Relaxed structures from a DFT study of Cu on Ga's site in free-standing monolayer GaS

They can include metastable forms and reference structures, such as a clean host or a free molecule. Learned potentials proposed many of the starting structures, and made any amorphous part.

A slab (CuGa71S72, charge +2), relaxed in r2SCAN+rVV10:
144
Lattice="21.4627 0 0 -10.7314 18.5873 0 0 0 21" pbc="T T F"
S 7.08 14.365 8.007
S 5.25 17.533 8.025
S 8.848 17.494 7.958
S 3.525 14.428 8.109
S 10.816 14.409 8.14
S 10.699 2.068 8.218
S 14.279 2.088 8.159
S 17.889 2.159 8.173
S 12.509 5.169 8.202
S 16.092 5.193 8.186
S 7.141 8.233 8.225
S 10.732 8.249 8.205
S -3.573 8.26 8.221
S 14.309 8.261 8.204
S 1.776 11.334 8.219
S 5.344 11.312 8.161
S 8.948 11.325 8.152
S 12.542 11.341 8.184
S -5.365 11.362 8.225
S -0.028 14.461 8.217
S -1.838 17.566 8.249
S 1.734 17.561 8.158
S 7.109 2.057 8.292
S 1.759 5.083 8.332
S 5.336 5.127 8.297
S -1.773 5.163 8.261
S 8.923 5.15 8.254
S 0.001 8.226 8.263
S 3.56 8.214 8.255
S -1.796 11.354 8.263
S -7.148 14.471 8.253
S -3.606 14.478 8.264
S -5.45 17.571 8.33
S 3.528 2.037 8.371
S -0.041 1.964 8.56
S -9.051 17.566 8.556
Ga 17.775 -0.002 8.955
Ga 8.893 15.377 8.955
Ga 5.331 15.459 9.111
Ga 14.255 0.012 9.198
Ga 16.046 3.136 9.238
Ga 7.143 12.346 9.196
Ga 10.738 12.34 9.233
Ga 3.58 12.384 9.236
Ga 1.782 15.498 9.236
Ga 10.706 0.005 9.287
Ga 8.924 3.087 9.321
Ga 12.494 3.108 9.268
Ga 7.138 6.182 9.32
Ga 10.728 6.193 9.288
Ga 14.298 6.202 9.277
Ga 17.873 6.203 9.298
Ga -1.79 9.275 9.306
Ga 1.787 9.278 9.309
Ga 5.356 9.274 9.286
Ga 8.942 9.275 9.266
Ga 12.521 9.285 9.276
Ga 16.091 9.289 9.283
Ga -3.594 12.401 9.305
Ga 0.006 12.398 9.282
Ga 14.305 12.381 9.294
Ga -1.802 15.502 9.309
Ga 10.439 18.415 9.313
Ga 5.344 3.082 9.402
Ga 19.62 3.155 9.393
Ga 0 6.182 9.378
Ga 3.555 6.166 9.362
Ga 12.532 15.403 9.385
Ga -5.382 15.497 9.374
Ga -3.612 18.584 9.362
Ga 3.575 0.03 9.522
Ga 1.817 3.082 9.524
Ga 17.885 0.113 11.389
Ga 9.043 15.416 11.383
S 9.469 17.858 11.486
Ga 14.346 0.02 11.641
Ga 7.195 12.423 11.638
Ga 5.404 15.504 11.55
Ga 10.773 0.006 11.726
Ga 12.518 3.104 11.707
Ga 16.068 3.13 11.682
Ga -3.59 6.223 11.735
Ga 10.74 6.2 11.73
Ga 14.304 6.198 11.717
Ga -1.784 9.292 11.749
Ga 5.392 9.333 11.726
Ga 8.95 9.298 11.706
Ga 12.52 9.294 11.716
Ga 16.093 9.292 11.723
Ga -7.142 12.372 11.732
Ga -3.577 12.4 11.747
Ga 0.033 12.414 11.724
Ga 3.62 12.426 11.673
Ga 10.742 12.363 11.677
Ga -1.761 15.503 11.749
Ga 1.837 15.512 11.674
Ga 5.365 3.094 11.845
Ga 8.951 3.092 11.763
Ga -1.781 3.19 11.834
Ga 0.008 6.218 11.816
Ga 3.588 6.225 11.801
Ga 7.156 6.203 11.763
Ga 1.809 9.314 11.75
Ga -8.871 15.444 11.823
Ga -5.349 15.487 11.813
Ga -3.546 18.583 11.8
Ga 1.811 3.14 11.954
Ga -7.111 18.584 11.952
S 7.254 14.583 12.603
S 5.523 17.576 12.59
Cu 0.356 0.209 12.68
S 17.879 2.007 12.683
S 3.662 14.507 12.715
S 10.673 14.482 12.702
S 10.759 2.063 12.806
S 14.324 2.055 12.752
S 8.957 5.171 12.807
S 12.528 5.16 12.794
S 16.094 5.158 12.797
S -3.587 8.279 12.809
S 0.014 8.304 12.836
S 3.61 8.317 12.821
S 7.168 8.288 12.797
S 10.732 8.272 12.789
S 14.305 8.261 12.792
S -5.357 11.345 12.803
S -1.764 11.375 12.773
S 1.838 11.403 12.77
S 5.417 11.431 12.757
S 8.943 11.383 12.753
S 12.51 11.364 12.792
S -3.535 14.451 12.831
S 0.061 14.481 12.772
S -1.726 17.557 12.827
S 1.871 17.564 12.761
S 7.184 2.064 12.867
S -1.829 5.245 12.88
S 1.809 5.249 12.931
S 5.38 5.188 12.863
S -7.11 14.386 12.878
S -5.284 17.531 12.928
S 3.605 2.081 12.997
S -0.039 2.293 13.042
S -8.773 17.403 13.033

A slab (CuGa71S72, charge +2), relaxed in r2SCAN+rVV10:
144
Lattice="21.4627 0 0 -10.7314 18.5873 0 0 0 21" pbc="T T F"
S 3.59 2.061 8.233
S 7.163 2.058 8.2
S 10.733 2.064 8.178
S 14.307 2.071 8.19
S 17.872 2.076 8.161
S -1.795 5.165 8.202
S 1.788 5.171 8.241
S 5.374 5.167 8.208
S 8.947 5.162 8.192
S 12.522 5.164 8.194
S 16.094 5.164 8.189
S -3.581 8.266 8.182
S 0 8.266 8.21
S 3.58 8.27 8.175
S 7.157 8.261 8.174
S 10.737 8.261 8.191
S 14.31 8.262 8.18
S -5.364 11.359 8.181
S -1.789 11.363 8.193
S 1.787 11.359 8.18
S 5.361 11.351 8.181
S 8.949 11.351 8.208
S 12.531 11.357 8.194
S 10.744 14.446 8.221
S -7.14 14.452 8.17
S -3.58 14.459 8.206
S -0.003 14.456 8.189
S 3.572 14.455 8.218
S -5.355 17.542 8.179
S -1.785 17.552 8.177
S 1.781 17.556 8.179
S 5.362 17.563 8.224
S 7.153 14.453 8.259
S -0.009 2.028 8.438
S -8.961 17.562 8.422
S 8.977 17.582 8.447
Ga 3.668 0.004 9.318
Ga 10.724 0.003 9.258
Ga 14.274 0.015 9.263
Ga 17.818 0.068 9.31
Ga 1.846 3.128 9.305
Ga 5.399 3.104 9.271
Ga 8.957 3.096 9.26
Ga 12.512 3.098 9.258
Ga 16.087 3.107 9.268
Ga 19.585 3.137 9.311
Ga -0.021 6.209 9.272
Ga 3.601 6.227 9.263
Ga 7.173 6.208 9.261
Ga 10.736 6.197 9.256
Ga 14.308 6.204 9.258
Ga 17.866 6.214 9.262
Ga -1.803 9.302 9.261
Ga 1.799 9.303 9.261
Ga 5.374 9.286 9.258
Ga 8.945 9.273 9.262
Ga 12.53 9.289 9.261
Ga 16.091 9.298 9.258
Ga 7.146 12.347 9.266
Ga -7.139 12.391 9.266
Ga -3.583 12.389 9.263
Ga 0 12.393 9.259
Ga 3.572 12.373 9.263
Ga 10.748 12.364 9.274
Ga 8.962 15.424 9.307
Ga 12.562 15.401 9.321
Ga -5.368 15.484 9.279
Ga -1.788 15.495 9.263
Ga 1.768 15.5 9.262
Ga 5.344 15.497 9.274
Ga -3.564 18.572 9.265
Ga -10.704 18.58 9.502
Ga 10.724 0.003 11.696
Ga 14.265 0.013 11.705
Ga 17.821 0.047 11.74
Ga 1.824 3.132 11.746
Ga 5.393 3.1 11.716
Ga 8.957 3.096 11.699
Ga 12.512 3.099 11.698
Ga 16.092 3.104 11.713
Ga 19.606 3.143 11.736
Ga -0.021 6.214 11.721
Ga 3.603 6.234 11.706
Ga 7.173 6.207 11.699
Ga 10.736 6.196 11.7
Ga 14.307 6.204 11.699
Ga 17.863 6.222 11.704
Ga -1.804 9.305 11.7
Ga 1.799 9.305 11.7
Ga 5.374 9.285 11.697
Ga 8.945 9.272 11.7
Ga 12.529 9.288 11.701
Ga 16.091 9.298 11.696
Ga 7.139 12.341 11.709
Ga -7.134 12.386 11.71
Ga -3.581 12.387 11.703
Ga 0 12.393 11.701
Ga 3.57 12.371 11.701
Ga 10.748 12.369 11.718
Ga -8.889 15.423 11.74
Ga -5.364 15.482 11.725
Ga -1.786 15.494 11.703
Ga 1.765 15.499 11.701
Ga 5.339 15.495 11.726
Ga -7.077 18.569 11.74
Ga -3.557 18.57 11.709
Ga 8.947 15.438 11.751
Cu -10.711 18.581 11.965
S -0.013 2.102 12.578
S -8.899 17.526 12.616
S 8.91 17.549 12.572
S 1.804 5.209 12.75
S 7.127 14.42 12.739
S 3.598 2.069 12.772
S 7.171 2.059 12.768
S 10.734 2.064 12.776
S 14.298 2.072 12.773
S 17.861 2.084 12.839
S -1.813 5.204 12.787
S 5.378 5.174 12.759
S 8.949 5.162 12.765
S 12.521 5.164 12.762
S 16.089 5.171 12.774
S -3.586 8.276 12.776
S -0.001 8.281 12.758
S 3.584 8.28 12.784
S 7.156 8.261 12.783
S 10.737 8.258 12.769
S 14.311 8.261 12.776
S -5.358 11.348 12.782
S 5.353 11.341 12.782
S 8.944 11.342 12.764
S 12.535 11.349 12.779
S -1.787 11.363 12.768
S 1.784 11.36 12.78
S -7.116 14.419 12.83
S 3.557 14.447 12.753
S 10.743 14.434 12.791
S -3.566 14.451 12.769
S -0.003 14.454 12.773
S -5.314 17.538 12.818
S -1.774 17.552 12.785
S 1.77 17.556 12.78
S 5.319 17.559 12.77

A slab (CuGa71S72, charge +1, net moment 1 μB), relaxed in r2SCAN+rVV10:
144
Lattice="21.4627 0 0 -10.7314 18.5873 0 0 0 21" pbc="T T F"
S 7.081 14.368 7.998
S 5.252 17.535 7.999
S 8.838 17.493 7.969
S 17.886 2.156 8.12
S 3.528 14.428 8.12
S 10.811 14.411 8.118
S 10.696 2.068 8.21
S 14.281 2.085 8.157
S 8.92 5.15 8.229
S 12.505 5.168 8.196
S 16.091 5.191 8.187
S 3.557 8.216 8.24
S 7.139 8.229 8.211
S 10.728 8.246 8.196
S -3.57 8.265 8.21
S 14.309 8.261 8.198
S 1.77 11.333 8.197
S 5.341 11.309 8.164
S 8.946 11.325 8.157
S 12.541 11.339 8.187
S -5.358 11.362 8.209
S -1.794 11.355 8.22
S -3.602 14.471 8.249
S -0.031 14.453 8.197
S -1.838 17.559 8.239
S 1.734 17.558 8.163
S 7.109 2.058 8.281
S 1.759 5.085 8.33
S 5.337 5.128 8.281
S -1.775 5.161 8.253
S 0 8.232 8.25
S -7.149 14.469 8.252
S -5.448 17.568 8.328
S 3.526 2.035 8.367
S -0.048 1.961 8.549
S -9.057 17.564 8.548
Ga 17.76 0.014 8.963
Ga 8.892 15.372 8.963
Ga 5.337 15.472 9.109
Ga 14.266 0.004 9.193
Ga 16.064 3.123 9.229
Ga 3.565 12.375 9.234
Ga 7.136 12.353 9.193
Ga 10.736 12.35 9.228
Ga 1.769 15.487 9.234
Ga 10.701 0.004 9.281
Ga 8.922 3.094 9.316
Ga 12.494 3.104 9.262
Ga -3.587 6.211 9.288
Ga 7.141 6.179 9.316
Ga 10.718 6.188 9.284
Ga 14.294 6.201 9.271
Ga -5.366 9.293 9.277
Ga -1.788 9.293 9.301
Ga 1.785 9.284 9.306
Ga 5.354 9.265 9.282
Ga 8.936 9.267 9.262
Ga 12.518 9.278 9.271
Ga -7.146 12.374 9.288
Ga -3.578 12.392 9.3
Ga -0.003 12.389 9.28
Ga -1.798 15.49 9.305
Ga 10.433 18.414 9.31
Ga 5.346 3.087 9.393
Ga 19.598 3.145 9.378
Ga -0.005 6.191 9.367
Ga 3.561 6.172 9.354
Ga 12.522 15.399 9.376
Ga -5.372 15.487 9.365
Ga -3.606 18.585 9.353
Ga 3.571 0.024 9.513
Ga 1.806 3.08 9.514
Ga 17.867 0.128 11.386
Ga 9.045 15.409 11.386
Ga 5.41 15.514 11.548
S 9.472 17.86 11.488
Ga 14.358 0.011 11.635
Ga 7.189 12.43 11.635
Ga 10.769 0.005 11.719
Ga 12.518 3.101 11.7
Ga 16.085 3.117 11.672
Ga -3.588 6.23 11.726
Ga 10.73 6.195 11.723
Ga 14.301 6.196 11.71
Ga -5.363 9.295 11.715
Ga -1.781 9.309 11.739
Ga 1.807 9.32 11.743
Ga 5.389 9.323 11.72
Ga 8.945 9.29 11.7
Ga 12.517 9.286 11.709
Ga -7.129 12.364 11.725
Ga -3.56 12.39 11.738
Ga 0.024 12.405 11.717
Ga 3.605 12.416 11.67
Ga 10.741 12.372 11.671
Ga -1.757 15.491 11.742
Ga 1.823 15.501 11.67
Ga 5.368 3.099 11.835
Ga 8.949 3.099 11.754
Ga -1.803 3.179 11.811
Ga 0.004 6.226 11.805
Ga 3.594 6.23 11.792
Ga 7.159 6.2 11.755
Ga -8.88 15.435 11.81
Ga -5.337 15.477 11.804
Ga -3.539 18.584 11.791
Ga 1.804 3.142 11.941
Ga -7.107 18.579 11.939
S 7.253 14.584 12.613
S 5.525 17.576 12.612
Cu 0.367 0.212 12.671
S 17.878 2.002 12.717
S 14.327 2.052 12.741
S 5.413 11.426 12.746
S 8.941 11.381 12.741
S 3.662 14.505 12.699
S 10.673 14.481 12.718
S 1.87 17.562 12.746
S 10.757 2.064 12.801
S 8.954 5.169 12.819
S 12.524 5.158 12.787
S 16.095 5.154 12.779
S -3.583 8.282 12.805
S 0.012 8.307 12.834
S 3.607 8.317 12.824
S 7.166 8.283 12.801
S 10.729 8.267 12.787
S 14.307 8.26 12.785
S -5.35 11.343 12.805
S -1.762 11.374 12.805
S 1.831 11.401 12.785
S 12.511 11.362 12.778
S -3.532 14.444 12.833
S 0.058 14.472 12.784
S -1.725 17.552 12.823
S 7.183 2.065 12.863
S -1.829 5.237 12.864
S 1.809 5.25 12.914
S 5.38 5.188 12.864
S -7.111 14.385 12.863
S -5.28 17.528 12.914
S 3.601 2.078 12.98
S -0.051 2.296 13.031
S -8.769 17.394 13.028

A slab (CuGa71S72, charge +1, net moment 1 μB), relaxed in r2SCAN+rVV10:
144
Lattice="21.4627 0 0 -10.7314 18.5873 0 0 0 21" pbc="T T F"
S 3.59 2.065 8.209
S 7.161 2.061 8.189
S 10.732 2.067 8.174
S 14.305 2.07 8.189
S 17.873 2.074 8.168
S -1.793 5.166 8.195
S 1.788 5.17 8.225
S 5.373 5.165 8.196
S 8.947 5.162 8.175
S 12.519 5.164 8.174
S 16.093 5.165 8.189
S -3.579 8.265 8.178
S -0.001 8.263 8.199
S 3.579 8.268 8.177
S 7.158 8.26 8.173
S 10.735 8.259 8.175
S 14.308 8.26 8.175
S -5.362 11.358 8.177
S -1.788 11.361 8.176
S 1.786 11.36 8.176
S 5.362 11.354 8.177
S 8.946 11.352 8.195
S 12.527 11.356 8.188
S 10.74 14.445 8.203
S -7.141 14.453 8.168
S -3.579 14.458 8.191
S -0.002 14.455 8.176
S 3.575 14.456 8.204
S 7.151 14.454 8.233
S -5.355 17.544 8.171
S -1.785 17.553 8.177
S 1.783 17.555 8.178
S 5.362 17.559 8.207
S -0.006 2.032 8.44
S -8.959 17.563 8.423
S 8.972 17.578 8.444
Ga 3.671 0.017 9.313
Ga 10.726 0.006 9.253
Ga 14.282 0.01 9.262
Ga 17.811 0.059 9.312
Ga 1.856 3.131 9.306
Ga 5.393 3.103 9.268
Ga 8.953 3.102 9.256
Ga 12.511 3.106 9.256
Ga 16.085 3.107 9.268
Ga 19.587 3.141 9.314
Ga -0.016 6.208 9.273
Ga 3.599 6.218 9.261
Ga 7.173 6.201 9.256
Ga 10.735 6.195 9.253
Ga 14.299 6.2 9.256
Ga 17.87 6.212 9.261
Ga -1.799 9.305 9.258
Ga 1.794 9.302 9.258
Ga 5.374 9.288 9.253
Ga 8.949 9.276 9.256
Ga 12.522 9.285 9.256
Ga 16.091 9.295 9.253
Ga -7.141 12.387 9.259
Ga -3.576 12.389 9.257
Ga -0.003 12.393 9.255
Ga 3.572 12.379 9.258
Ga 7.148 12.356 9.262
Ga 10.742 12.367 9.269
Ga 8.956 15.414 9.307
Ga 12.552 15.397 9.314
Ga -5.364 15.486 9.271
Ga -1.787 15.49 9.257
Ga 1.771 15.494 9.258
Ga 5.348 15.494 9.273
Ga -3.566 18.578 9.259
Ga -10.709 18.579 9.493
Ga 10.726 0.006 11.691
Ga 14.273 0.008 11.702
Ga 17.817 0.037 11.739
Ga 1.832 3.135 11.743
Ga 5.387 3.1 11.71
Ga 8.952 3.102 11.693
Ga 12.51 3.107 11.693
Ga 16.089 3.104 11.711
Ga 19.61 3.146 11.737
Ga -0.016 6.213 11.719
Ga 3.601 6.226 11.702
Ga 7.173 6.2 11.693
Ga 10.734 6.195 11.692
Ga 14.298 6.201 11.693
Ga 17.867 6.221 11.702
Ga -1.8 9.308 11.695
Ga 1.794 9.305 11.695
Ga 5.374 9.288 11.691
Ga 8.949 9.275 11.694
Ga 12.522 9.285 11.693
Ga 16.091 9.295 11.69
Ga -7.136 12.383 11.702
Ga -3.575 12.387 11.695
Ga -0.003 12.393 11.694
Ga 3.569 12.377 11.696
Ga 7.142 12.351 11.703
Ga 10.742 12.373 11.71
Ga -8.898 15.421 11.732
Ga 8.94 15.432 11.745
Ga -5.359 15.484 11.716
Ga -1.784 15.489 11.695
Ga 1.768 15.493 11.695
Ga 5.343 15.492 11.721
Ga -7.075 18.581 11.732
Ga -3.56 18.576 11.701
Cu -10.717 18.582 11.958
S -0.009 2.103 12.578
S -8.899 17.528 12.599
S 8.909 17.544 12.574
S 3.6 2.07 12.788
S 7.169 2.061 12.768
S 10.732 2.066 12.771
S 14.295 2.071 12.77
S 17.861 2.082 12.832
S -1.81 5.206 12.793
S 1.804 5.208 12.762
S 5.378 5.172 12.762
S 8.949 5.163 12.771
S 12.517 5.166 12.772
S 16.088 5.173 12.77
S -3.585 8.277 12.772
S -0.001 8.28 12.762
S 3.584 8.278 12.775
S 7.157 8.26 12.773
S 10.735 8.256 12.772
S 14.308 8.261 12.77
S -5.356 11.349 12.772
S 5.355 11.344 12.775
S 8.943 11.343 12.765
S 12.531 11.348 12.77
S -1.786 11.363 12.773
S 1.784 11.361 12.775
S -7.116 14.421 12.816
S 3.559 14.448 12.76
S 7.125 14.42 12.757
S 10.741 14.434 12.796
S -3.566 14.45 12.769
S -0.003 14.453 12.774
S -5.315 17.539 12.812
S -1.775 17.552 12.773
S 1.77 17.554 12.773
S 5.318 17.554 12.783

A slab (CuGa71S72), relaxed in r2SCAN+rVV10:
144
Lattice="21.4627 0 0 -10.7314 18.5873 0 0 0 21" pbc="T T F"
S 3.584 2.069 8.178
S 7.154 2.064 8.194
S 10.732 2.066 8.178
S 14.309 2.064 8.192
S 17.88 2.069 8.178
S -1.785 5.166 8.176
S 1.786 5.167 8.176
S 5.365 5.164 8.193
S 8.943 5.163 8.18
S 12.521 5.163 8.18
S 16.099 5.164 8.193
S -3.576 8.262 8.181
S 0.001 8.255 8.196
S 3.578 8.263 8.181
S 7.156 8.261 8.179
S 10.732 8.262 8.18
S 14.308 8.261 8.179
S -5.364 11.358 8.182
S -1.788 11.359 8.181
S 1.789 11.359 8.18
S 5.365 11.359 8.181
S 8.942 11.36 8.194
S 12.522 11.36 8.195
S 10.732 14.449 8.18
S -7.149 14.457 8.178
S -3.583 14.46 8.197
S 0 14.456 8.181
S 3.583 14.46 8.196
S 7.15 14.458 8.178
S -5.363 17.55 8.178
S 5.365 17.55 8.177
S -1.787 17.554 8.181
S 1.788 17.554 8.181
S 0.001 2.039 8.433
S -8.964 17.567 8.435
S 8.967 17.568 8.433
Ga 3.66 0.042 9.317
Ga 10.732 0.002 9.254
Ga 17.806 0.041 9.316
Ga 1.865 3.147 9.315
Ga 5.369 3.1 9.27
Ga 8.947 3.1 9.258
Ga 12.517 3.1 9.257
Ga 16.094 3.099 9.268
Ga 19.599 3.147 9.316
Ga -3.573 6.202 9.261
Ga 0.001 6.189 9.274
Ga 3.575 6.202 9.261
Ga 7.158 6.198 9.257
Ga 10.732 6.196 9.254
Ga 14.306 6.198 9.257
Ga -5.367 9.292 9.255
Ga -1.79 9.296 9.259
Ga 1.791 9.296 9.259
Ga 5.368 9.293 9.254
Ga 8.943 9.29 9.258
Ga 12.521 9.29 9.258
Ga -7.146 12.391 9.263
Ga -3.576 12.388 9.26
Ga 0.001 12.392 9.256
Ga 3.577 12.389 9.259
Ga 7.148 12.391 9.263
Ga 10.732 12.388 9.271
Ga 8.939 15.399 9.317
Ga 12.525 15.398 9.318
Ga -5.372 15.493 9.276
Ga -1.785 15.49 9.259
Ga 1.786 15.49 9.259
Ga 5.372 15.493 9.275
Ga -3.572 18.581 9.262
Ga 3.574 18.582 9.261
Ga 0.002 0 9.483
Ga 3.644 0.017 11.736
Ga 10.732 0.002 11.691
Ga 17.821 0.016 11.735
Ga 1.836 3.147 11.734
Ga 5.363 3.096 11.712
Ga 8.947 3.1 11.694
Ga 12.517 3.1 11.694
Ga 16.1 3.096 11.71
Ga 19.627 3.146 11.736
Ga -3.575 6.209 11.702
Ga 0.001 6.194 11.717
Ga 3.576 6.209 11.702
Ga 7.158 6.198 11.694
Ga 10.732 6.196 11.693
Ga 14.306 6.198 11.694
Ga -5.367 9.292 11.692
Ga -1.79 9.298 11.695
Ga 1.792 9.298 11.695
Ga 5.368 9.293 11.691
Ga 8.943 9.289 11.694
Ga 12.52 9.29 11.694
Ga -7.141 12.386 11.704
Ga -3.574 12.387 11.696
Ga 0.001 12.391 11.694
Ga 3.575 12.387 11.695
Ga 7.142 12.386 11.704
Ga 10.732 12.395 11.713
Ga 8.924 15.425 11.737
Ga 12.539 15.423 11.737
Ga -5.367 15.49 11.719
Ga -1.783 15.489 11.696
Ga 1.784 15.489 11.695
Ga 5.367 15.49 11.718
Ga -3.566 18.579 11.703
Ga 3.567 18.579 11.702
Cu 0 0 11.957
S 0 2.108 12.596
S -8.905 17.533 12.596
S 8.906 17.533 12.598
S 3.593 2.075 12.822
S 7.163 2.064 12.767
S 10.732 2.066 12.768
S 14.301 2.064 12.766
S 17.869 2.075 12.821
S -1.801 5.205 12.81
S 1.802 5.205 12.81
S 5.37 5.171 12.767
S 8.945 5.164 12.768
S 12.519 5.164 12.768
S 16.094 5.171 12.766
S -3.581 8.272 12.771
S 0.001 8.271 12.766
S 3.582 8.273 12.77
S 7.155 8.261 12.768
S 10.732 8.259 12.769
S 14.309 8.261 12.769
S -5.357 11.348 12.772
S 5.358 11.349 12.771
S -1.785 11.36 12.771
S 1.786 11.36 12.771
S 8.938 11.352 12.768
S 12.526 11.352 12.768
S -7.123 14.424 12.812
S 7.124 14.424 12.811
S 10.731 14.438 12.824
S -3.568 14.452 12.767
S 0.001 14.454 12.771
S 3.568 14.451 12.767
S -5.322 17.545 12.812
S 5.323 17.545 12.811
S -1.775 17.553 12.771
S 1.777 17.553 12.77

A slab (CuGa71S72), relaxed in r2SCAN+rVV10:
144
Lattice="21.4627 0 0 -10.7314 18.5873 0 0 0 21" pbc="T T F"
S 7.078 14.364 7.954
S 5.248 17.534 7.954
S 8.835 17.492 8.019
S 14.287 2.084 8.149
S 17.893 2.161 8.081
S 5.336 11.303 8.142
S 8.948 11.33 8.149
S 3.524 14.426 8.103
S 10.819 14.414 8.081
S 1.726 17.556 8.142
S 10.694 2.068 8.195
S 8.919 5.149 8.218
S 12.508 5.169 8.184
S 16.095 5.19 8.187
S 3.551 8.208 8.228
S 7.139 8.227 8.195
S 10.731 8.247 8.184
S -3.571 8.261 8.206
S 14.311 8.262 8.191
S 1.762 11.327 8.181
S 12.542 11.343 8.187
S -5.362 11.363 8.206
S -1.801 11.351 8.212
S -0.041 14.449 8.181
S -3.613 14.472 8.25
S -1.848 17.558 8.228
S 7.102 2.056 8.279
S -1.772 5.145 8.263
S 1.753 5.069 8.341
S 5.332 5.122 8.279
S -0.004 8.222 8.25
S -7.161 14.479 8.263
S -5.464 17.57 8.34
S 3.512 2.027 8.384
S -0.059 1.926 8.608
S -9.092 17.572 8.608
Ga 17.735 0.03 8.973
Ga 8.893 15.343 8.973
Ga 5.35 15.48 9.076
Ga 12.499 3.101 9.246
Ga 16.09 3.109 9.217
Ga 8.935 9.273 9.246
Ga 3.562 12.372 9.211
Ga 7.129 12.367 9.166
Ga 10.738 12.38 9.217
Ga 1.764 15.485 9.211
Ga 3.544 18.577 9.166
Ga 10.697 0.001 9.263
Ga 8.919 3.091 9.304
Ga -3.579 6.203 9.289
Ga 7.137 6.178 9.305
Ga 10.72 6.189 9.27
Ga 14.3 6.2 9.264
Ga -5.365 9.293 9.273
Ga -1.79 9.289 9.297
Ga 1.781 9.278 9.296
Ga 5.35 9.262 9.264
Ga 12.519 9.283 9.264
Ga -7.148 12.386 9.289
Ga -3.582 12.392 9.296
Ga -0.008 12.386 9.266
Ga -1.805 15.49 9.295
Ga 5.332 3.078 9.397
Ga 19.582 3.125 9.409
Ga -0.008 6.178 9.376
Ga 3.553 6.164 9.353
Ga 12.498 15.395 9.409
Ga -5.385 15.491 9.376
Ga 10.39 18.39 9.438
Ga -3.616 18.581 9.353
Ga 3.552 0.02 9.553
Ga 1.794 3.065 9.553
Ga 17.854 0.111 11.38
Ga 9.023 15.406 11.38
Ga 5.413 15.516 11.518
Ga 3.6 12.411 11.646
Ga 7.18 12.443 11.61
Ga 1.818 15.499 11.646
S 9.353 17.791 11.573
Ga 3.635 18.583 11.61
Ga 10.769 0.003 11.699
Ga 8.952 3.098 11.741
Ga 12.526 3.097 11.682
Ga 16.12 3.096 11.663
Ga -3.574 6.219 11.727
Ga 7.159 6.203 11.742
Ga 10.734 6.197 11.708
Ga 14.309 6.194 11.7
Ga -5.361 9.296 11.71
Ga -1.782 9.306 11.734
Ga 1.805 9.317 11.733
Ga 5.387 9.324 11.7
Ga 8.945 9.299 11.682
Ga 12.518 9.294 11.7
Ga -7.132 12.382 11.726
Ga -3.563 12.391 11.734
Ga 0.02 12.403 11.703
Ga 10.742 12.412 11.663
Ga -1.76 15.491 11.732
Ga -1.769 3.134 11.843
Ga 5.361 3.095 11.839
Ga 0.007 6.214 11.816
Ga 3.591 6.233 11.789
Ga -8.901 15.487 11.843
Ga -5.346 15.485 11.815
Ga -3.538 18.58 11.789
Ga 1.797 3.132 11.979
Ga -7.12 18.577 11.979
Cu 0.315 0.182 12.599
S 7.229 14.57 12.609
S 5.501 17.562 12.609
S 14.332 2.044 12.711
S 17.875 1.985 12.74
S 5.409 11.424 12.721
S 8.937 11.389 12.711
S 3.655 14.501 12.665
S 10.657 14.487 12.74
S 1.867 17.558 12.721
S 10.762 2.062 12.783
S 16.097 5.146 12.764
S 8.959 5.172 12.803
S 12.527 5.155 12.772
S -3.583 8.28 12.8
S 0.011 8.31 12.828
S 3.612 8.326 12.813
S 7.167 8.289 12.783
S 10.728 8.27 12.772
S 14.306 8.259 12.776
S -5.351 11.343 12.8
S -1.762 11.374 12.796
S 1.828 11.401 12.769
S 12.506 11.367 12.764
S -3.529 14.441 12.827
S 0.057 14.47 12.769
S -1.715 17.551 12.812
S 7.193 2.067 12.854
S -1.826 5.228 12.868
S 5.388 5.195 12.855
S 1.823 5.269 12.922
S -7.117 14.391 12.868
S -5.257 17.531 12.922
S 3.619 2.089 13.002
S -0.02 2.278 13.046
S -8.769 17.43 13.045
